Relaxed structures from a DFT study of trisilylamine adsorbed on amorphous HfO2 with 6.7 OH per nm²

They can include metastable forms and reference structures, such as a clean host or a free molecule. Learned potentials proposed many of the starting structures, and made any amorphous part.

A slab (H23Hf28NO63Si3), relaxed in r2SCAN+rVV10 with the first 49 atoms held:
118
Lattice="11.0452 0 0 -0.3012 10.8186 0 0 0 34" pbc="T T F"
H 3.936 6.808 5
O 4.146 7.473 5.655
H 0.503 1.544 6.021
H 2.618 3.776 6.006
O 1.034 0.885 6.479
O 1.971 3.436 6.627
H 6.892 8.544 6.691
O 1.544 9.102 6.869
O 9.528 8.735 7.066
Hf 3.057 7.979 7.209
H 4.377 10.627 7.22
O 2.018 6.307 7.3
O 4.565 9.685 7.311
O 6.901 8.257 7.61
Hf -0.088 9.996 7.559
O 10.165 4.413 7.75
Hf 2.333 1.742 7.914
O 4.261 1.958 7.916
Hf 1.026 4.792 7.981
H 6.879 6.044 7.958
O 9.872 0.572 8.287
O 6.962 5.309 8.578
O 7.571 2.533 8.751
Hf 8.725 8.243 8.782
O 1.72 0.124 8.932
Hf 5.617 9.168 9.042
O 1.548 3.061 9.13
Hf 8.717 4.309 9.109
O 3.958 7.954 9.117
Hf 5.618 2.347 9.356
O 9.403 6.454 9.389
O 10.53 9.066 9.431
O 5.564 0.263 9.567
Hf 8.797 1.012 9.78
O 7.66 9.826 9.836
O 0.983 5.385 9.872
O 5.046 4.194 9.951
O 6.887 7.56 9.973
O 9.74 2.813 10.215
Hf 6.206 5.764 10.69
O 1.466 8.172 10.661
Hf 0.733 10.249 10.7
Hf -0.152 6.857 10.828
Hf 0.517 3.438 10.92
O 7.726 4.499 10.956
O 4.279 2.079 11.061
O 6.846 1.814 11.203
Hf 3.387 7.977 11.179
O 5.192 9.052 11.168
O 9.972 0.156 11.249
O 0.986 1.48 11.337
O 4.173 6.113 11.327
Hf 5.164 0.302 11.637
O 10.298 5.036 11.595
O 2.794 10.174 11.552
Hf 7.388 8.703 11.749
Hf 4.024 4.004 11.764
O 9.408 8.091 11.798
O 2.086 3.871 12.165
O 6.738 6.89 12.47
O 6.691 10.456 12.502
Hf 7.478 3.126 12.606
O 5.77 4.248 12.605
O 0.446 9.9 12.732
O 0.391 6.869 12.921
Hf 10.793 1.064 12.979
O 8.857 1.713 13.201
O -0.072 3.149 13.234
O 3.022 8.104 13.241
O 4.426 0.153 13.527
Hf 10.227 5.147 13.579
O 8.284 4.684 13.812
Hf 10.158 8.593 13.765
O 7.957 8.774 13.846
Hf 2.25 10.082 13.755
H 5.798 4.867 13.922
O 3.206 5.193 14.016
O 1.577 1.221 14.065
O 6.554 1.862 14.079
Hf 7.921 0.148 14.156
Hf 1.863 3.321 14.167
O 3.902 2.855 14.31
Hf 7.42 6.693 14.375
Hf 1.936 6.794 14.371
O 9.644 10.543 14.408
O 9.457 6.825 14.61
O 0.748 5.044 14.822
O 5.884 5.309 14.842
O 1.002 8.611 14.861
Hf 4.928 1.316 15.086
O 3.114 10.672 15.707
O 6.214 10.663 15.69
H 8.472 1.889 15.782
Hf 4.194 4.667 15.803
H 6.112 9.721 15.932
O 6.635 7.652 15.95
O 2.962 6.453 16.168
O 2.358 3.584 16.252
H 10.802 1.98 16.391
H 2.505 10.73 16.449
H 6.051 7.144 16.535
H 9.675 8.727 16.461
O 5.066 2.8 16.608
H 1.686 4.154 16.642
Si 9.435 1.75 16.915
H 0.388 10.372 16.942
H 3.181 6.919 16.979
Si 10.173 9.757 17.405
H 5.492 2.796 17.466
O 4.924 5.536 17.483
N 9.308 0.205 17.665
H 9.065 2.824 17.872
H 5.658 5.198 17.999
H 7.035 9.397 18.393
H 6.943 0.977 18.493
H 10.39 9.069 18.707
Si 7.641 10.714 18.699
H 8.052 10.731 20.127

A slab (H23Hf28NO63Si3), relaxed in r2SCAN+rVV10 with the first 49 atoms held:
118
Lattice="11.0452 0 0 -0.3012 10.8186 0 0 0 34" pbc="T T F"
H 3.936 6.808 5
O 4.146 7.473 5.655
H 0.503 1.544 6.021
H 2.618 3.776 6.006
O 1.034 0.885 6.479
O 1.971 3.436 6.627
H 6.892 8.544 6.691
O 1.544 9.102 6.869
O 9.528 8.735 7.066
Hf 3.057 7.979 7.209
H 4.377 10.627 7.22
O 2.018 6.307 7.3
O 4.565 9.685 7.311
O 6.901 8.257 7.61
Hf -0.088 9.996 7.559
O 10.165 4.413 7.75
Hf 2.333 1.742 7.914
O 4.261 1.958 7.916
Hf 1.026 4.792 7.981
H 6.879 6.044 7.958
O 9.872 0.572 8.287
O 6.962 5.309 8.578
O 7.571 2.533 8.751
Hf 8.725 8.243 8.782
O 1.72 0.124 8.932
Hf 5.617 9.168 9.042
O 1.548 3.061 9.13
Hf 8.717 4.309 9.109
O 3.958 7.954 9.117
Hf 5.618 2.347 9.356
O 9.403 6.454 9.389
O 10.53 9.066 9.431
O 5.564 0.263 9.567
Hf 8.797 1.012 9.78
O 7.66 9.826 9.836
O 0.983 5.385 9.872
O 5.046 4.194 9.951
O 6.887 7.56 9.973
O 9.74 2.813 10.215
Hf 6.206 5.764 10.69
O 1.466 8.172 10.661
Hf 0.733 10.249 10.7
Hf -0.152 6.857 10.828
Hf 0.517 3.438 10.92
O 7.726 4.499 10.956
O 4.279 2.079 11.061
O 6.846 1.814 11.203
Hf 3.387 7.977 11.179
O 5.192 9.052 11.168
O 9.952 0.164 11.257
O 0.984 1.474 11.329
O 4.179 6.113 11.335
O 2.796 10.167 11.539
Hf 5.164 0.299 11.635
O 10.288 5.044 11.583
Hf 4.029 3.997 11.771
O 9.397 8.092 11.791
Hf 7.377 8.713 11.756
O 2.09 3.884 12.156
O 6.734 6.892 12.472
O 6.684 10.465 12.535
Hf 7.478 3.116 12.62
O 5.775 4.232 12.618
O 0.446 9.896 12.72
O 0.38 6.872 12.917
Hf 10.775 1.066 12.969
O -0.079 3.158 13.175
O 3.009 8.113 13.245
O 8.848 1.717 13.285
O 4.389 0.194 13.506
Hf 10.214 5.147 13.565
Hf 10.149 8.577 13.744
Hf 2.236 10.082 13.744
O 8.275 4.686 13.803
H 5.801 4.844 13.938
O 7.947 8.762 13.855
O 3.197 5.218 14.018
O 1.547 1.229 14.063
Hf 1.849 3.318 14.149
Hf 7.912 0.128 14.217
O 6.575 1.868 14.162
O 3.885 2.865 14.265
Hf 7.406 6.688 14.375
Hf 1.917 6.801 14.374
O 9.649 10.515 14.357
O 9.446 6.821 14.615
O 0.733 5.04 14.805
O 5.879 5.295 14.853
O 0.979 8.617 14.861
Hf 4.896 1.325 15.08
H 10.289 2.587 15.617
O 6.072 10.559 15.605
O 3.075 10.681 15.696
Hf 4.166 4.686 15.799
H 5.961 9.607 15.806
O 6.581 7.659 15.927
O 2.333 3.583 16.232
O 2.921 6.457 16.18
H 2.454 10.747 16.427
H 0.448 0.15 16.463
H 6.004 7.147 16.515
H 9.584 9.034 16.471
O 4.987 2.82 16.597
H 8.172 3.224 16.638
H 1.653 4.15 16.614
N 8.9 0.7 16.836
Si 9.388 2.385 16.773
H 3.123 6.919 16.997
Si 9.95 10.37 16.991
H 5.408 2.814 17.458
O 4.9 5.558 17.477
H 6.486 1.183 17.906
H 10.123 2.777 18.006
H 5.649 5.223 17.973
Si 7.699 0.356 18.086
H 7.085 9.732 18.099
H 10.136 10.179 18.462
H 8.266 0.745 19.406

A slab (H23Hf28NO63Si3), relaxed in r2SCAN+rVV10 with the first 49 atoms held:
118
Lattice="11.0452 0 0 -0.3012 10.8186 0 0 0 34" pbc="T T F"
H 3.936 6.808 5
O 4.146 7.473 5.655
H 0.503 1.544 6.021
H 2.618 3.776 6.006
O 1.034 0.885 6.479
O 1.971 3.436 6.627
H 6.892 8.544 6.691
O 1.544 9.102 6.869
O 9.528 8.735 7.066
Hf 3.057 7.979 7.209
H 4.377 10.627 7.22
O 2.018 6.307 7.3
O 4.565 9.685 7.311
O 6.901 8.257 7.61
Hf -0.088 9.996 7.559
O 10.165 4.413 7.75
Hf 2.333 1.742 7.914
O 4.261 1.958 7.916
Hf 1.026 4.792 7.981
H 6.879 6.044 7.958
O 9.872 0.572 8.287
O 6.962 5.309 8.578
O 7.571 2.533 8.751
Hf 8.725 8.243 8.782
O 1.72 0.124 8.932
Hf 5.617 9.168 9.042
O 1.548 3.061 9.13
Hf 8.717 4.309 9.109
O 3.958 7.954 9.117
Hf 5.618 2.347 9.356
O 9.403 6.454 9.389
O 10.53 9.066 9.431
O 5.564 0.263 9.567
Hf 8.797 1.012 9.78
O 7.66 9.826 9.836
O 0.983 5.385 9.872
O 5.046 4.194 9.951
O 6.887 7.56 9.973
O 9.74 2.813 10.215
Hf 6.206 5.764 10.69
O 1.466 8.172 10.661
Hf 0.733 10.249 10.7
Hf -0.152 6.857 10.828
Hf 0.517 3.438 10.92
O 7.726 4.499 10.956
O 4.279 2.079 11.061
O 6.846 1.814 11.203
Hf 3.387 7.977 11.179
O 5.192 9.052 11.168
O 9.958 0.161 11.259
O 0.982 1.475 11.336
O 4.176 6.114 11.331
O 2.795 10.172 11.547
Hf 5.16 0.3 11.636
O 10.292 5.041 11.586
Hf 4.026 4.004 11.763
O 9.405 8.092 11.792
Hf 7.383 8.701 11.751
O 2.091 3.869 12.158
O 6.742 6.883 12.475
O 6.687 10.459 12.504
Hf 7.478 3.121 12.614
O 5.771 4.239 12.611
O 0.446 9.903 12.727
O 0.389 6.871 12.916
Hf 10.784 1.063 12.98
O -0.073 3.157 13.201
O 3.017 8.109 13.243
O 8.856 1.718 13.253
O 4.41 0.169 13.522
Hf 10.222 5.152 13.569
O 8.285 4.685 13.808
Hf 10.156 8.594 13.752
O 7.948 8.765 13.843
Hf 2.243 10.083 13.755
H 5.785 4.872 13.918
O 3.199 5.196 14.014
O 1.56 1.226 14.072
O 6.561 1.864 14.107
Hf 7.914 0.13 14.168
Hf 1.859 3.323 14.158
O 3.895 2.856 14.314
Hf 7.414 6.691 14.388
Hf 1.93 6.798 14.372
O 9.639 10.523 14.403
O 9.458 6.835 14.619
O 0.743 5.045 14.808
O 5.868 5.313 14.839
O 0.988 8.614 14.861
Hf 4.924 1.311 15.092
O 6.17 10.629 15.664
O 3.098 10.67 15.704
H 10.355 2.751 15.801
Hf 4.183 4.659 15.801
O 6.595 7.681 15.932
H 6.076 9.686 15.911
H 8.466 1.28 16.155
O 2.953 6.448 16.168
O 2.333 3.591 16.25
H 2.491 10.717 16.448
H 6.028 7.166 16.527
O 5.044 2.792 16.617
H 1.668 4.186 16.615
H 7.946 5.234 16.59
Si 9.582 2.005 16.82
H 3.16 6.907 16.985
H 10.289 5.29 17.213
H 10.42 1.002 17.512
H 5.415 2.811 17.502
O 4.896 5.513 17.498
Si 8.936 4.863 17.633
N 8.901 3.148 17.931
H 5.599 5.15 18.038
H 8.531 5.525 18.9
H 7.85 1.086 19.135
H 6.542 3.115 19.145
Si 7.928 2.563 19.237
H 8.465 2.962 20.558

A slab (H23Hf28NO63Si3), relaxed in r2SCAN+rVV10 with the first 49 atoms held:
118
Lattice="11.0452 0 0 -0.3012 10.8186 0 0 0 34" pbc="T T F"
H 3.936 6.808 5
O 4.146 7.473 5.655
H 0.503 1.544 6.021
H 2.618 3.776 6.006
O 1.034 0.885 6.479
O 1.971 3.436 6.627
H 6.892 8.544 6.691
O 1.544 9.102 6.869
O 9.528 8.735 7.066
Hf 3.057 7.979 7.209
H 4.377 10.627 7.22
O 2.018 6.307 7.3
O 4.565 9.685 7.311
O 6.901 8.257 7.61
Hf -0.088 9.996 7.559
O 10.165 4.413 7.75
Hf 2.333 1.742 7.914
O 4.261 1.958 7.916
Hf 1.026 4.792 7.981
H 6.879 6.044 7.958
O 9.872 0.572 8.287
O 6.962 5.309 8.578
O 7.571 2.533 8.751
Hf 8.725 8.243 8.782
O 1.72 0.124 8.932
Hf 5.617 9.168 9.042
O 1.548 3.061 9.13
Hf 8.717 4.309 9.109
O 3.958 7.954 9.117
Hf 5.618 2.347 9.356
O 9.403 6.454 9.389
O 10.53 9.066 9.431
O 5.564 0.263 9.567
Hf 8.797 1.012 9.78
O 7.66 9.826 9.836
O 0.983 5.385 9.872
O 5.046 4.194 9.951
O 6.887 7.56 9.973
O 9.74 2.813 10.215
Hf 6.206 5.764 10.69
O 1.466 8.172 10.661
Hf 0.733 10.249 10.7
Hf -0.152 6.857 10.828
Hf 0.517 3.438 10.92
O 7.726 4.499 10.956
O 4.279 2.079 11.061
O 6.846 1.814 11.203
Hf 3.387 7.977 11.179
O 5.192 9.052 11.168
O 9.953 0.164 11.256
O 0.984 1.474 11.329
O 4.179 6.113 11.335
O 2.796 10.167 11.539
Hf 5.165 0.299 11.635
O 10.288 5.045 11.583
Hf 4.028 3.997 11.771
O 9.397 8.092 11.791
Hf 7.377 8.713 11.757
O 2.09 3.884 12.157
O 6.733 6.892 12.472
O 6.683 10.465 12.536
Hf 7.478 3.115 12.621
O 5.775 4.23 12.618
O 0.446 9.896 12.72
O 0.38 6.872 12.917
Hf 10.776 1.066 12.968
O -0.079 3.158 13.175
O 3.01 8.113 13.245
O 8.848 1.715 13.284
O 4.388 0.198 13.506
Hf 10.214 5.147 13.566
Hf 10.15 8.576 13.743
Hf 2.237 10.083 13.744
O 8.275 4.685 13.803
H 5.801 4.842 13.938
O 7.948 8.762 13.855
O 3.198 5.218 14.018
O 1.547 1.229 14.064
Hf 1.85 3.318 14.149
Hf 7.912 0.128 14.219
O 6.576 1.867 14.165
O 3.885 2.865 14.268
Hf 7.405 6.687 14.375
Hf 1.918 6.801 14.373
O 9.65 10.515 14.356
O 9.446 6.82 14.615
O 0.733 5.04 14.805
O 5.88 5.292 14.854
O 0.979 8.617 14.861
Hf 4.897 1.324 15.082
H 10.266 2.604 15.601
O 6.069 10.553 15.601
O 3.076 10.678 15.696
Hf 4.166 4.686 15.8
H 5.956 9.601 15.799
O 6.578 7.659 15.925
O 2.331 3.585 16.232
O 2.922 6.457 16.18
H 2.459 10.738 16.43
H 0.442 0.155 16.456
H 6.001 7.146 16.513
H 9.58 9.034 16.467
O 4.982 2.819 16.6
H 1.652 4.157 16.61
H 8.168 3.232 16.673
N 8.89 0.702 16.818
Si 9.385 2.387 16.769
H 3.126 6.92 16.996
Si 9.943 10.374 16.98
H 5.396 2.813 17.464
O 4.901 5.56 17.477
H 6.473 1.174 17.891
H 10.143 2.758 17.994
H 5.646 5.223 17.977
Si 7.692 0.358 18.073
H 7.093 9.731 18.097
H 10.125 10.191 18.452
H 8.261 0.763 19.388
